Relaxed surfaces of Ba2ZrO3 (Immm)

Miller indices refer to the conventional cell with roughly a = 4.0 Å, b = 4.3 Å, c = 13.9 Å. A slab's termination, or an adsorbate's site, needn't be the most stable one. Unless it was free, the lattice is the bulk crystal's, which may come from another functional.

A (001) slab with O added as an adsorbate (8 Ba, 13 O and 4 Zr atoms), relaxed in RPBE with the first 16 atoms held:
25
Lattice="4.0706 4.2944 0 -4.0706 4.2944 0 0 0 26.9412" pbc="T T F"
O 0 0 6.688
Ba -2.035 2.147 6.66
Ba 2.035 2.147 6.66
O 0 4.294 6.688
Zr 0 0 8.733
O 0 2.147 8.73
Zr 0 4.294 8.733
O 0 6.442 8.73
Ba -2.035 2.147 10.812
Ba 2.035 2.147 10.812
O 0 0 10.866
O 0 4.294 10.866
Ba 0 0 13.629
O -2.035 2.147 13.575
O 2.035 2.147 13.575
Ba 0 4.294 13.629
Zr -2.021 2.147 15.719
Zr 2.021 2.147 15.719
O -2.035 4.294 15.71
O 2.035 4.295 15.71
O 0 6.442 15.874
Ba -0.001 0.121 17.806
O -1.706 2.147 17.759
O 1.706 2.147 17.758
Ba -0.001 4.173 17.806

A (001) slab with Cl added as an adsorbate (8 Ba, 1 Cl, 12 O and 4 Zr atoms), relaxed in RPBE with the first 16 atoms held:
25
Lattice="4.0706 4.2944 0 -4.0706 4.2944 0 0 0 26.9412" pbc="T T F"
O 0 0 6.688
Ba -2.035 2.147 6.66
Ba 2.035 2.147 6.66
O 0 4.294 6.688
Zr 0 0 8.733
O 0 2.147 8.73
Zr 0 4.294 8.733
O 0 6.442 8.73
Ba -2.035 2.147 10.812
Ba 2.035 2.147 10.812
O 0 0 10.866
O 0 4.294 10.866
Ba 0 0 13.629
O -2.035 2.147 13.575
O 2.035 2.147 13.575
Ba 0 4.294 13.629
O -2.04 4.294 15.512
Zr -2.036 2.174 15.748
Zr -2.036 6.415 15.748
O 2.027 4.294 15.816
O -2.037 2.432 17.718
O -2.037 6.156 17.718
Ba -4.058 4.294 18.167
Ba 0.004 4.294 18.162
Cl 2.04 4.294 20.387

A (001) slab with Cl added as an adsorbate (8 Ba, 1 Cl, 12 O and 4 Zr atoms), relaxed in RPBE with the first 16 atoms held:
25
Lattice="4.0706 4.2944 0 -4.0706 4.2944 0 0 0 26.9412" pbc="T T F"
O 0 0 6.688
Ba -2.035 2.147 6.66
Ba 2.035 2.147 6.66
O 0 4.294 6.688
Zr 0 0 8.733
O 0 2.147 8.73
Zr 0 4.294 8.733
O 0 6.442 8.73
Ba -2.035 2.147 10.812
Ba 2.035 2.147 10.812
O 0 0 10.866
O 0 4.294 10.866
Ba 0 0 13.629
O -2.035 2.147 13.575
O 2.035 2.147 13.575
Ba 0 4.294 13.629
Zr -2.035 2.147 15.748
Zr 2.035 2.147 15.748
O -1.998 4.294 15.67
O 1.998 4.294 15.67
O -2.035 2.147 17.737
O 2.035 2.147 17.737
Ba 0 0 18.086
Ba 0 4.294 18.207
Cl 0 0 20.852

A (001) slab (8 Ba, 12 O and 4 Zr atoms), relaxed in RPBE with the first 16 atoms held:
24
Lattice="4.0706 4.2944 0 -4.0706 4.2944 0 0 0 26.9412" pbc="T T F"
O 0 0 6.688
Ba -2.035 2.147 6.66
Ba 2.035 2.147 6.66
O 0 4.294 6.688
Zr 0 0 8.733
O 0 2.147 8.73
Zr 0 4.294 8.733
O 0 6.442 8.73
Ba -2.035 2.147 10.812
Ba 2.035 2.147 10.812
O 0 0 10.866
O 0 4.294 10.866
Ba 0 0 13.629
O -2.035 2.147 13.575
O 2.035 2.147 13.575
Ba 0 4.294 13.629
Zr -2.035 2.147 15.706
Zr 2.036 2.147 15.706
O -2.035 4.294 15.702
O 2.035 4.294 15.71
O -2.034 2.157 17.752
Ba -4.066 4.294 17.78
Ba -0.004 4.294 17.78
O -2.034 6.432 17.752

A (001) slab with N added as an adsorbate (8 Ba, 1 N, 12 O and 4 Zr atoms), relaxed in RPBE with the first 16 atoms held:
25
Lattice="4.0706 4.2944 0 -4.0706 4.2944 0 0 0 26.9412" pbc="T T F"
O 0 0 6.688
Ba -2.035 2.147 6.66
Ba 2.035 2.147 6.66
O 0 4.294 6.688
Zr 0 0 8.733
O 0 2.147 8.73
Zr 0 4.294 8.733
O 0 6.442 8.73
Ba -2.035 2.147 10.812
Ba 2.035 2.147 10.812
O 0 0 10.866
O 0 4.294 10.866
Ba 0 0 13.629
O -2.035 2.147 13.575
O 2.035 2.147 13.575
Ba 0 4.294 13.629
O -1.792 4.309 15.691
O 1.889 4.25 15.693
Zr 1.997 2.127 15.758
O 0.031 1.868 15.91
Zr -1.989 2.131 15.862
O -1.711 6.449 17.778
N 1.649 6.452 17.815
Ba -0.002 4.407 17.927
Ba -0.015 8.468 17.978

A (110) slab (10 Ba, 15 O and 5 Zr atoms), relaxed in r2SCAN with the first 12 atoms held:
30
Lattice="5.7941 0 0 -2.897 6.8719 0 0 0 28.8039" pbc="T T F"
O 4.654 0 12.235
Zr 0.411 0 13.68
Ba 3.308 2.05 13.68
O 0.411 2.086 13.68
Ba 0.411 4.822 13.68
O 3.308 4.785 13.68
O 1.962 0 15.124
Zr 3.513 0 16.569
Ba 0.616 2.05 16.569
O 3.513 2.086 16.569
O 0.616 4.785 16.569
Ba 3.513 4.822 16.569
Zr 0.145 0 7.887
Ba 2.998 2.138 7.93
Ba 0.101 4.734 7.93
O -0.125 2.033 7.967
O 2.772 4.839 7.967
O 1.51 0 9.362
O 3.129 2.08 10.689
O 0.232 4.791 10.689
Zr 3.107 0 10.799
Ba 0.198 2.036 10.793
Ba 3.095 4.836 10.793
O 5.004 0 18.009
O 0.813 2.067 19.239
O 3.71 4.805 19.239
Zr 0.995 0 19.426
Ba 3.787 2.082 19.494
Ba 0.89 4.79 19.494
O 2.674 0 20.399

A (312) slab (18 Ba, 27 O and 9 Zr atoms), relaxed in r2SCAN with the first 23 atoms held:
54
Lattice="7.4576 0 0 2.7964 12.4761 0 0 0 27.4287" pbc="T T F"
Ba 7.176 3.931 11.61
O 4.879 10.182 11.617
O 3.559 7.527 11.859
O 2.239 4.873 12.102
Ba 7.399 11.123 12.109
Zr 4.161 5.591 12.478
Ba 0.923 0.059 12.847
O 6.084 6.309 12.853
O 4.764 3.655 13.096
O 3.444 1 13.339
Ba 8.605 7.251 13.345
Zr 5.366 1.719 13.714
O 7.289 2.437 14.09
Ba 4.925 8.663 14.083
O 8.765 12.259 14.333
Ba 2.352 3.379 14.582
O 7.445 9.604 14.576
Zr 9.368 10.323 14.951
Ba 6.13 4.79 15.32
O 3.833 11.041 15.326
O 2.513 8.386 15.569
O 8.651 5.732 15.812
Ba 6.354 11.983 15.819
Ba 0.881 3.226 7.992
O 3.118 4.21 8.761
Zr 5.134 4.54 8.849
O 7.01 5.337 9.217
Ba 4.84 11.708 9.184
O 5.728 2.782 9.542
Ba 2.124 6.473 9.671
Zr 6.289 0.761 9.884
O 4.35 0.175 9.968
O 0.851 1.556 10.095
Ba 6.009 7.77 10.441
O 9.868 11.458 10.659
Ba 3.35 2.482 10.912
O 8.48 8.7 11.063
Zr 2.902 9.499 11.237
Zr 3.187 6.402 16.162
O 5.041 7.215 16.356
Ba 7.349 0.939 16.562
O 3.682 4.463 16.704
Ba 7.54 8.166 17.09
O 2.379 1.973 17.341
O 6.381 3.287 17.462
Zr 4.461 2.654 17.565
O 4.946 0.707 17.892
Ba 3.866 9.452 17.887
Ba 1.238 4.171 18.196
O 6.391 10.716 18.199
Zr 8.427 11.207 18.626
O 2.947 11.846 18.631
O 8.96 9.348 18.771
Ba 2.426 0.238 19.392

A (321) slab (20 Ba, 30 O and 10 Zr atoms), relaxed in r2SCAN with the first 24 atoms held:
60
Lattice="7.4576 0 0 1.7508 13.8419 0 0 0 26.6137" pbc="T T F"
Ba 7.176 5.212 11.244
O 2.239 6.251 11.466
O 7.015 0.123 11.635
Zr 4.161 7.044 11.635
O 6.084 7.836 11.804
Ba 1.147 8.876 12.026
Ba 4.925 10.433 12.358
O 7.445 11.472 12.58
O 4.764 5.344 12.75
Zr 1.91 12.265 12.75
O 3.833 13.058 12.919
Ba 4.603 0.255 13.141
Ba 0.923 1.813 13.473
O 3.444 2.852 13.695
Zr 5.366 3.645 13.864
O 2.513 10.565 13.864
O 7.289 4.437 14.033
Ba 2.352 5.476 14.255
Ba 6.13 7.034 14.588
O 1.193 8.073 14.81
O 5.969 1.945 14.979
Zr 3.116 8.866 14.979
O 5.038 9.659 15.148
Ba 7.559 10.698 15.37
Ba 0.853 3.602 7.923
O 3.081 4.706 8.435
Zr 5.099 5.086 8.403
O 7.017 5.869 8.515
O 2.284 12.242 8.745
Ba 2.081 7.143 8.753
Ba 5.983 8.663 9.075
Zr 2.922 10.535 9.397
O 8.472 9.638 9.458
O 5.65 3.599 9.607
Ba 7.394 12.252 9.681
O 4.885 11.15 9.768
Ba 3.729 13.795 10.075
O 0.82 2.617 10.421
Zr 6.307 1.826 10.521
O 3.564 8.702 10.522
O 4.446 1.012 10.617
Ba 3.314 3.614 10.95
Ba 3.963 12.295 15.663
O 1.08 1.056 15.997
Zr 6.676 0.242 16.093
O 3.713 7.208 16.091
O 6.457 13.292 16.193
Ba 3.548 2.115 16.539
O 2.392 4.76 16.846
Ba 7.341 3.658 16.933
O 1.627 12.311 17.006
Zr 4.355 5.375 17.217
O 6.262 6.271 17.156
Ba 1.294 7.246 17.539
O 4.993 3.668 17.869
Ba 5.196 8.766 17.861
O 7.718 10.041 18.099
Zr 2.178 10.824 18.211
O 4.196 11.203 18.179
Ba 6.424 12.307 18.691

A (100) slab (12 Ba, 18 O and 6 Zr atoms), relaxed in r2SCAN with the first 12 atoms held:
36
Lattice="4.2398 0 0 0 13.7438 0 0 0 25.6727" pbc="T T F"
Zr 0 0 11.849
O 2.12 0 11.849
O 0 2.086 11.849
Ba 0 4.822 11.849
Ba 0 8.922 11.849
O 0 11.657 11.849
Ba 2.12 2.05 13.824
O 2.12 4.785 13.824
O 0 6.872 13.824
Zr 2.12 6.872 13.824
O 2.12 8.958 13.824
Ba 2.12 11.694 13.824
Ba 0 4.624 7.849
Ba 0 9.12 7.849
Zr 0 0 7.939
O 2.12 0 8.145
O 0 2.059 8.227
O 0 11.685 8.227
O 2.12 4.797 9.611
O 2.12 8.947 9.611
O 0 6.872 9.727
Zr 2.12 6.872 9.737
Ba 2.12 2.04 9.817
Ba 2.12 11.704 9.817
Zr 0 0 15.935
O 2.12 0 15.946
Ba 0 4.832 15.856
Ba 0 8.912 15.856
O 0 2.075 16.062
O 0 11.669 16.062
O 2.12 4.813 17.446
O 2.12 8.931 17.446
O 0 6.872 17.528
Zr 2.12 6.872 17.734
Ba 2.12 2.248 17.824
Ba 2.12 11.496 17.824

A (211) slab (24 Ba, 36 O and 12 Zr atoms), relaxed in r2SCAN with the first 26 atoms held:
72
Lattice="9.3541 0 0 -3.8435 13.8599 0 0 0 26.4498" pbc="T T F"
O 3.589 0.347 11.45
O 6.344 7.277 11.45
Ba 1.667 5.244 11.715
Ba 4.423 12.174 11.715
O 1.667 2.531 12.068
O 4.423 9.461 12.068
Zr 1.667 0.462 12.337
Zr 4.423 7.392 12.337
O 4.423 5.323 12.607
O -2.176 12.253 12.607
Ba 4.423 2.611 12.96
Ba -2.176 9.541 12.96
O 9.1 0.578 13.225
O 2.501 7.508 13.225
Ba 7.178 5.475 13.49
Ba 0.579 12.405 13.49
O 7.178 2.762 13.843
O 0.579 9.692 13.843
Zr 7.178 0.693 14.112
Zr 0.579 7.623 14.112
O 0.579 5.554 14.382
O 3.334 12.484 14.382
Ba 0.579 2.842 14.735
Ba 3.334 9.772 14.735
O 5.256 0.809 15
O -1.343 7.739 15
Ba 0.152 4.662 8.247
Ba 2.795 11.584 8.215
O 4.673 6.903 8.392
Zr 2.786 7.077 8.809
Zr 9.228 0.145 8.866
O 0.277 2.154 8.852
O 2.925 9.154 8.9
O 5.478 11.967 9.13
O 2.536 4.965 9.156
Ba 5.565 9.078 9.291
Ba 2.826 2.229 9.434
O 7.503 0.219 9.835
Ba 5.477 5.061 9.861
O 0.885 7.137 9.876
Ba -1.144 11.923 9.971
Zr 5.529 0.318 10.548
O 5.468 2.362 10.53
Zr -1.018 7.252 10.539
O -1.144 9.303 10.533
O -1.093 5.126 10.59
O 1.696 12.053 10.597
Ba 8.229 2.464 11.206
Ba 1.656 9.377 11.186
Ba 3.371 5.622 15.244
Ba -3.254 12.569 15.264
Zr 3.264 0.833 15.91
O 3.339 2.96 15.859
O 6.133 5.724 15.92
Zr 6.071 7.768 15.902
O 6.061 9.893 15.853
O -0.453 12.643 15.917
Ba -0.453 10.023 16.479
O 1.361 0.949 16.574
Ba 6.123 3.024 16.589
O 4.097 7.866 16.615
Ba -0.58 5.857 17.016
Ba 2.192 12.868 17.159
O -0.29 3.12 17.294
O 2.279 9.978 17.32
O 4.832 12.792 17.55
Zr 8.815 1.009 17.641
O 1.969 5.932 17.598
Zr 2.372 7.94 17.584
O 6.928 1.182 18.058
Ba 2.094 3.424 18.203
Ba 4.962 10.362 18.235

A (310) slab (36 Ba, 54 O and 18 Zr atoms), relaxed in r2SCAN with the first 38 atoms held:
108
Lattice="9.5691 0 0 -0.6015 19.1288 0 0 0 27.1145" pbc="T T F"
O 5.857 6.044 11.672
O 5.556 15.608 11.672
Ba 7.91 1.234 12.3
O 5.946 3.138 12.3
Zr 4.448 4.59 12.3
O 2.949 6.042 12.3
Ba 0.985 7.945 12.3
Ba 7.61 10.798 12.3
O 5.645 12.702 12.3
Zr 4.147 14.154 12.3
O 2.648 15.606 12.3
Ba 0.684 17.51 12.3
O 3.039 3.136 12.929
O 2.738 12.7 12.929
O 3.128 0.23 13.557
Zr 1.63 1.682 13.557
O 0.131 3.134 13.557
Ba 7.736 5.037 13.557
Ba 4.792 7.891 13.557
O 2.827 9.794 13.557
Zr 1.329 11.246 13.557
O -0.169 12.698 13.557
Ba 7.435 14.602 13.557
Ba 4.491 17.455 13.557
O 0.221 0.228 14.186
O -0.08 9.792 14.186
O 6.883 0.226 14.814
Ba 4.918 2.13 14.814
Ba 1.974 4.983 14.814
O 0.01 6.886 14.814
Zr 8.08 8.338 14.814
O 6.582 9.79 14.814
Ba 4.617 11.694 14.814
Ba 1.673 14.547 14.814
O -0.291 16.451 14.814
Zr 7.78 17.903 14.814
O 6.671 6.884 15.443
O 6.371 16.449 15.443
O 4.659 14.671 8.343
Ba 7.052 0.607 8.594
Zr 3.483 3.596 8.618
Ba 0.345 7.04 8.572
Ba 6.704 10.106 8.573
Zr 3.321 13.294 8.616
Ba 0.062 16.605 8.596
O 5.205 2.539 8.804
O 2.372 5.282 8.805
O 4.856 11.883 8.923
O 1.862 14.79 8.923
O 2.24 2.32 9.417
O 1.92 11.85 9.441
Zr 0.808 0.839 9.722
Zr 0.536 10.422 9.672
Ba 6.569 13.749 9.666
Ba 3.69 16.552 9.665
Ba 6.943 4.178 9.829
Ba 3.937 7.081 9.826
O 8.773 2.177 9.914
O 1.857 8.798 9.89
O 8.46 11.661 9.877
O 1.564 18.424 9.902
O 8.638 8.88 10.283
O 8.335 18.507 10.325
O 5.784 8.948 10.946
O 8.48 15.656 10.942
O 8.786 6.041 10.955
Zr 7.289 7.515 11.016
Ba 3.782 10.818 11.025
Ba 0.801 13.676 11.011
Zr 6.977 17.083 11.02
O 5.489 18.556 10.957
Ba 4.09 1.22 11.053
Ba 1.114 4.134 11.066
Ba 1.844 8.794 16.049
Ba 8.746 2.11 16.09
Zr 5.238 5.413 16.099
Ba 8.438 11.708 16.061
Zr 4.949 14.974 16.094
Ba 1.556 18.381 16.104
O 6.744 3.98 16.168
O 3.742 6.888 16.16
O 6.438 13.501 16.158
O 3.447 16.401 16.173
O 3.889 4.048 16.832
O 3.592 13.55 16.79
O 4.068 1.267 17.238
O 1.101 4.13 17.225
O 3.755 10.751 17.201
O 0.794 13.633 17.212
Ba 8.591 5.847 17.289
Ba 5.585 8.75 17.285
Zr 2.423 2.507 17.442
Zr 2.151 12.089 17.392
Ba 8.236 15.505 17.449
Ba 5.358 18.308 17.448
O 1.038 1.078 17.673
O 0.719 10.609 17.697
O 7.672 1.045 18.191
O 0.495 17.267 18.192
O 0.587 7.646 18.309
O 7.323 10.389 18.31
Ba 5.824 2.823 18.541
Ba 2.613 5.888 18.543
Zr 9.045 9.332 18.497
Ba 5.476 12.321 18.52
Ba 2.296 15.452 18.518
Zr 8.605 18.762 18.498
O 7.267 17.386 18.772

A (110) slab (20 Ba, 30 O and 10 Zr atoms), relaxed in r2SCAN with the first 34 atoms held:
60
Lattice="7.4576 0 0 -2.956 10.6781 0 0 0 30.2488" pbc="T T F"
O 5.375 0.432 12.235
Ba 2.855 1.495 12.235
Ba 6.535 3.087 12.235
O 4.014 4.15 12.235
Zr 2.091 4.96 12.235
O 0.169 5.771 12.235
Ba 5.106 6.834 12.235
Ba 1.328 8.426 12.235
O -1.193 9.489 12.235
Zr 4.342 10.299 12.235
O 1.489 3.531 13.68
O 3.739 8.87 13.68
Ba 5.329 0.228 15.124
O 2.809 1.291 15.124
Zr 0.886 2.102 15.124
O 6.421 2.912 15.124
Ba 3.9 3.975 15.124
Ba 0.122 5.567 15.124
O 5.059 6.63 15.124
Zr 3.137 7.441 15.124
O 1.214 8.251 15.124
Ba -1.307 9.314 15.124
O 0.283 0.672 16.569
O 2.534 6.011 16.569
O 5.216 0.053 18.014
Ba 2.695 1.116 18.014
Ba 6.375 2.709 18.014
O 3.854 3.771 18.014
Zr 1.932 4.582 18.014
O 0.009 5.392 18.014
Ba 4.946 6.455 18.014
Ba 1.168 8.048 18.014
O -1.353 9.11 18.014
Zr 4.182 9.921 18.014
O 3.97 9.429 8.326
Ba 5.43 0.524 9.239
Zr 3.318 7.873 9.3
Ba -1.174 9.617 9.251
O 2.987 1.863 9.445
Zr 1.036 2.455 9.402
Ba 4.165 4.347 9.394
Ba 0.227 6.017 9.393
O -0.747 3.459 9.457
O 5.229 7.029 9.558
O 1.384 8.646 9.551
O 0.457 1.1 10.796
O 2.669 6.317 10.754
O 1.314 3.104 19.453
O 3.605 8.565 19.495
O 4.889 6.235 20.698
O 1.045 7.852 20.691
O 2.519 0.744 20.792
Zr 0.736 1.748 20.847
O 6.243 2.34 20.804
Zr 2.956 7.009 20.949
Ba -1.411 8.864 20.856
Ba 2.108 10.534 20.855
Ba 3.8 3.679 21.009
Ba -0.01 5.264 20.998
O 2.304 5.452 21.923

A (211) slab (12 Ba, 18 O and 6 Zr atoms), relaxed in r2SCAN with the first 14 atoms held:
36
Lattice="7.4576 0 0 -3.456 8.6923 0 0 0 26.1851" pbc="T T F"
Ba 2.192 6.802 11.185
O 5.809 3.207 11.45
Ba -1.487 8.304 11.715
O 4.489 0.614 12.068
Zr 6.412 1.378 12.337
O 0.877 2.143 12.607
Ba 3.398 3.145 12.96
O 3.559 8.242 13.225
Ba -0.282 4.647 13.49
O 2.239 5.649 13.843
Zr 4.161 6.414 14.112
O -1.374 7.178 14.382
Ba 1.147 8.18 14.735
O 4.764 4.585 15
Ba -0.353 7.099 8.276
O -0.654 1.82 8.404
Zr 3.888 8.691 8.798
O 1.913 8.053 8.907
O 1.93 0.527 9.151
Ba 4.44 1.822 9.309
Ba 0.773 3.23 9.891
O 4.528 6.883 9.863
O 3.263 4.199 10.535
Zr 5.11 5.071 10.545
O -0.339 5.766 10.596
Ba 0.986 1.041 15.235
O 3.484 1.964 15.857
Zr 5.453 2.765 15.905
O -0.121 3.583 15.924
Ba 2.341 4.555 16.484
O 6.094 0.897 16.611
Ba -1.228 5.977 17.027
O 1.328 7.137 17.321
Zr 3.214 7.953 17.574
O -2.229 8.336 17.606
Ba 3.463 0.742 18.242

A (310) slab (18 Ba, 27 O and 9 Zr atoms), relaxed in r2SCAN with the first 24 atoms held:
54
Lattice="9.5691 0 0 0.3008 9.5644 0 0 0 26.4859" pbc="T T F"
O 7.345 2.295 11.043
Zr 8.754 0.841 11.672
O 0.683 2.293 11.672
Ba 2.648 4.197 11.672
Ba 5.592 7.05 11.672
O 7.557 8.953 11.672
O 0.895 8.951 12.3
Ba 5.466 1.289 12.929
Ba 8.41 4.142 12.929
O 0.805 6.046 12.929
Zr 2.304 7.497 12.929
O 3.802 8.949 12.929
O 3.713 6.044 13.557
Ba 1.659 1.234 14.186
O 3.623 3.138 14.186
Zr 5.122 4.59 14.186
O 6.62 6.042 14.186
Ba 8.584 7.945 14.186
O 6.53 3.136 14.814
O 6.441 0.23 15.443
Zr 7.939 1.682 15.443
O 9.438 3.134 15.443
Ba 1.833 5.037 15.443
Ba 4.777 7.891 15.443
Ba 3.296 3.293 7.926
Ba 6.475 6.374 7.926
Zr 0.454 9.406 7.991
O 1.267 1.528 8.177
O 8.303 8.346 8.177
O 1.698 8.122 8.783
Zr 3.131 6.644 9.074
Ba 6.26 0.413 9.192
Ba 9.261 3.32 9.192
O 1.756 5.09 9.275
O 4.727 7.969 9.275
O 4.563 5.166 9.661
O 4.413 2.315 10.273
O 7.417 5.227 10.273
Ba 2.521 0.38 10.434
Zr 5.924 3.762 10.373
Ba 9.411 7.056 10.434
O 9.295 0.283 16.148
O 2.5 0.371 16.603
O 9.421 7.077 16.603
Ba 4.654 2.171 16.82
Ba 7.554 4.98 16.82
Zr 1.517 8.31 16.781
O 2.898 6.884 17.031
O 2.839 3.945 17.56
O 5.838 6.85 17.56
Ba 1.03 2.144 17.861
Zr 4.299 5.439 17.87
Ba 7.695 8.602 17.861
O 5.635 4.06 18.135

A (132) slab (18 Ba, 27 O and 9 Zr atoms), relaxed in r2SCAN with the first 21 atoms held:
54
Lattice="7.4576 0 0 -3.1156 11.8102 0 0 0 28.6072" pbc="T T F"
O 5.375 3.205 12.076
Ba 0.122 9.098 12.083
Zr -0.16 2.498 12.472
O 1.763 1.791 12.869
Ba 3.9 7.709 12.862
O 2.534 10.192 13.125
Ba 4.284 0.865 13.389
O -1.037 6.782 13.382
Zr 0.886 6.075 13.779
O 2.809 5.368 14.175
Ba -2.512 11.286 14.168
O 6.695 1.959 14.432
Ba 5.329 4.442 14.695
O 0.009 10.359 14.688
Zr 1.932 9.652 15.085
Ba 1.649 3.053 15.475
O 3.854 8.945 15.482
O 0.283 5.536 15.738
O 4.17 2.126 15.995
Ba -1.083 8.019 16.002
Zr 6.093 1.419 16.391
Ba 2.066 10.308 7.463
O 2.84 8.187 8.167
Ba -2.211 8.641 8.978
O 3.643 11.343 9.249
Ba 5.638 1.854 9.566
O 0.106 7.712 9.726
Zr 2.12 7.316 9.792
Ba 1.734 0.525 10.241
O 4.024 6.637 10.423
O 0.373 2.882 10.55
Ba -0.914 5.524 10.794
O 1.237 11.652 10.909
Zr 3.08 10.714 11.117
O -2.402 10.055 11.474
Ba 2.8 4.195 11.553
O 1.499 6.552 11.84
O 0.605 0.954 16.783
Ba 2.929 6.777 16.93
O 1.237 9.059 16.964
O 5.26 5.451 17.246
Ba -0.229 11.557 17.194
Zr -0.224 5.083 17.666
O 1.505 4.084 18.005
O 5.424 0.838 18.274
Ba 3.971 3.394 18.586
O -1.086 9.313 18.562
Zr 0.831 8.685 18.868
O 2.638 7.941 19.248
Ba 0.546 1.666 19.476
O 3.076 1.183 19.798
Zr 4.796 0.126 19.988
Ba 4.465 9.266 20.205
O 3.476 11.636 20.712

A (011) slab (16 Ba, 24 O and 8 Zr atoms), relaxed in r2SCAN with the first 22 atoms held:
48
Lattice="7.4576 0 0 -2.0912 7.6163 0 0 0 32.0057" pbc="T T F"
O 1.808 0.496 12.556
O 0.762 4.305 12.556
Ba 6.854 1.882 13.16
Ba 5.808 5.69 13.16
O 4.333 1.19 13.966
O 3.287 4.998 13.966
Zr 2.41 0.662 14.581
Zr 1.365 4.47 14.581
O 0.488 0.134 15.196
O -0.558 3.942 15.196
Ba 4.379 3.25 16.003
Ba 3.334 7.058 16.003
O 3.013 0.827 16.607
O 1.967 4.635 16.607
Ba 0.601 2.213 17.211
Ba -0.444 6.021 17.211
O 5.538 1.521 18.018
O 4.493 5.329 18.018
Zr 3.616 0.993 18.633
Zr 2.57 4.801 18.633
O 1.693 0.465 19.248
O 0.647 4.273 19.248
Ba 0.639 6.303 7.958
O -0.655 4.145 8.664
O -1.525 7.518 8.658
Ba 5.771 1.55 9.063
Ba 4.584 5.372 9.281
O 3.229 0.668 9.947
O 1.984 4.909 9.945
Zr 1.246 0.423 10.461
Zr 0.2 4.076 10.474
O 5.671 3.569 11.196
O 4.639 7.487 11.153
Ba 2.11 6.738 11.938
Ba 3.209 2.91 11.984
Ba 4.534 7.375 19.903
Ba 5.601 3.565 20.136
O 4.369 1.074 20.607
O 3.186 5.097 20.629
Ba 0.579 6.371 21.253
Ba 1.801 2.441 21.484
O 6.615 2.176 22.239
O 5.597 5.341 22.227
Zr 4.892 1.016 22.629
Zr 3.58 5.358 22.621
O 3.022 0.736 22.979
O 1.716 4.623 22.992
Ba -0.551 4.028 23.969

A (121) slab (12 Ba, 18 O and 6 Zr atoms), relaxed in r2SCAN with the first 14 atoms held:
36
Lattice="7.4576 0 0 3.2964 8.3361 0 0 0 26.3527" pbc="T T F"
Ba 6.535 4.899 11.05
Ba 2.855 3.405 11.602
O 5.375 2.409 11.97
Zr 7.298 1.648 12.251
O 8.946 5.816 12.251
O 1.763 0.888 12.532
Ba 7.58 8.227 12.9
Ba 3.9 6.734 13.452
O 6.421 5.737 13.821
O 6.695 0.808 14.102
Zr 8.344 4.976 14.102
O 2.809 4.216 14.383
Ba 5.329 3.219 14.751
Ba 1.649 1.726 15.303
Ba 4.151 5.078 8.029
O 6.43 3.91 8.466
Zr 8.393 3.402 8.63
O 10.331 7.547 8.73
O 2.934 2.916 8.777
Ba 5.472 1.439 9.057
Ba 1.778 0.089 9.774
Zr 9.495 6.669 10.306
O 7.63 7.546 10.273
O 7.97 2.515 10.398
O 3.99 5.788 10.63
O 4.194 0.837 15.723
O 7.672 4.11 15.955
Zr 9.443 8.292 16.047
O 3.85 7.415 16.08
Ba 6.406 6.536 16.578
Ba 2.712 5.186 17.296
O 5.25 3.708 17.575
O 8.607 7.414 17.622
Zr 7.249 3.223 17.723
O 1.754 2.715 17.887
Ba 4.033 1.546 18.324

A (130) slab (32 Ba, 48 O and 16 Zr atoms), relaxed in r2SCAN with the first 26 atoms held:
96
Lattice="9.317 0 0 1.6399 18.5618 0 0 0 26.4451" pbc="T T F"
O 5.359 4.323 11.892
O 6.179 13.604 11.892
Ba 5.103 1.567 12.557
Ba 8.127 4.336 12.557
O 0.827 6.183 12.557
Zr 2.366 7.592 12.557
O 3.905 9.001 12.557
Ba 5.923 10.848 12.557
Ba 8.946 13.617 12.557
O 1.647 15.464 12.557
Zr 3.186 16.873 12.557
O 4.725 18.282 12.557
O 7.87 1.581 13.223
O 8.69 10.861 13.223
Ba 1.32 1.594 13.888
O 3.338 3.441 13.888
Zr 4.877 4.85 13.888
O 6.416 6.259 13.888
Ba 8.433 8.106 13.888
Ba 2.14 10.874 13.888
O 4.158 12.722 13.888
Zr 5.697 14.131 13.888
O 7.236 15.54 13.888
Ba 9.253 17.387 13.888
O 1.884 8.119 14.553
O 2.704 17.4 14.553
O 7.454 12.216 8.227
Ba 9.103 3.378 8.648
Ba 6.809 9.841 8.641
Ba 9.861 12.661 8.646
Ba 5.963 0.526 8.654
Zr 3.463 6.373 8.727
O 2.55 14.666 8.669
Zr 4.283 15.694 8.748
O 5.464 17.342 8.701
O 1.726 5.292 8.797
O 4.689 7.994 8.771
O 8.807 0.553 9.268
O 9.632 9.836 9.284
Zr 6.611 13.129 9.745
Ba 9.416 7.037 9.846
Ba 3.117 9.778 9.848
Ba 2.293 0.545 9.866
Zr 5.73 3.917 9.883
Ba 10.232 16.328 9.864
O 4.447 2.275 10.014
O 7.473 5.048 10.001
O 5.237 11.547 10.033
O 8.314 14.356 10.041
O 2.896 7.008 10.613
O 3.722 16.288 10.597
Zr 8.353 1.049 11.166
O 0.517 2.532 11.164
O 7.592 8.968 11.177
Zr 9.208 10.3 11.192
O 1.365 11.795 11.175
O 8.387 18.259 11.166
Ba 2.562 4.293 11.286
Ba 5.64 7.106 11.274
Ba 3.428 13.53 11.274
Ba 6.49 16.337 11.277
Ba 1.603 5.336 15.171
Ba 4.681 8.149 15.159
Ba 2.393 14.667 15.168
Ba 5.455 17.473 15.171
O 5.878 0.647 15.27
Zr 7.352 2.142 15.253
O 8.968 3.474 15.268
O 6.726 9.91 15.281
Zr 8.207 11.393 15.279
O 9.812 12.744 15.279
O 4.347 5.434 15.832
O 5.161 14.716 15.848
O 2.006 0.895 16.412
O 9.087 7.394 16.444
O 2.796 10.166 16.431
O 9.886 16.648 16.404
Ba 4.126 2.663 16.597
Ba 7.144 5.405 16.599
Zr 1.513 8.525 16.562
Ba 4.95 11.896 16.579
Ba 7.967 14.676 16.581
Zr 2.272 17.875 16.701
O 6.928 2.606 17.161
O 7.753 11.889 17.177
O 5.517 7.15 17.648
O 2.554 4.448 17.674
Zr 3.779 6.069 17.718
O 3.419 13.662 17.744
Zr 4.6 15.31 17.697
Ba 0.434 2.601 17.804
Ba 7.457 9.063 17.797
Ba 1.28 11.916 17.791
O 6.332 16.337 17.776
Ba 8.339 18.342 17.799
O 9.106 0.226 18.218
